Relaxed surfaces of MnCo2N3 (Imm2)

Miller indices refer to the conventional cell with roughly a = 3.0 Å, b = 9.0 Å, c = 4.3 Å. A slab's termination, or an adsorbate's site, needn't be the most stable one. Unless it was free, the lattice is the bulk crystal's, which may come from another functional.

A (010) slab with H added as an adsorbate (Co8HMn4N12, net moment 0.6 μB), relaxed in r2SCAN with the first 12 atoms held:
25
Lattice="3.0689 4.3144 0 -3.0689 4.3144 0 0 0 21.7917" pbc="T T F"
N 0 1.103 5.887
N 0 5.417 5.887
Co -1.534 6.259 6.166
Co 1.534 6.259 6.166
Mn 0 0.063 7.337
Mn 0 4.378 7.337
N -1.534 3.308 7.404
N 1.534 3.308 7.404
N 0 1.012 8.865
N 0 5.326 8.865
Co -1.534 6.404 8.866
Co 1.534 6.404 8.866
N -1.534 3.167 10.421
N 1.535 3.174 10.421
Co 0.004 4.239 10.422
Co -0.003 8.554 10.422
N -0.006 1.14 11.886
N 0.009 5.454 11.886
Mn -1.533 2.189 11.971
Mn 1.536 2.196 11.982
Co -0.066 4.131 13.154
Co 0.07 8.445 13.154
N -1.532 3.143 13.459
N 1.537 3.239 13.596
H 1.537 2.702 14.463

A (010) slab with OH added as an adsorbate (Co8HMn4N12O, net moment 2.5 μB), relaxed in r2SCAN with the first 12 atoms held:
26
Lattice="3.0689 4.3144 0 -3.0689 4.3144 0 0 0 21.7917" pbc="T T F"
N 0 1.103 5.887
N 0 5.417 5.887
Co -1.534 6.259 6.166
Co 1.534 6.259 6.166
Mn 0 0.063 7.337
Mn 0 4.378 7.337
N -1.534 3.308 7.404
N 1.534 3.308 7.404
N 0 1.012 8.865
N 0 5.326 8.865
Co -1.534 6.404 8.866
Co 1.534 6.404 8.866
N -1.534 3.152 10.43
N 1.534 3.201 10.423
Co -0.017 4.258 10.429
Co 0.017 8.573 10.429
N 0.044 1.126 11.924
Mn 1.534 2.269 11.949
N -0.044 5.44 11.924
Mn 1.534 6.395 11.88
N -1.534 2.951 13.293
N 1.534 3.375 13.303
Co -2.935 4.197 13.385
Co -0.134 4.197 13.385
O -1.534 5.038 14.51
H -1.534 6.007 14.552
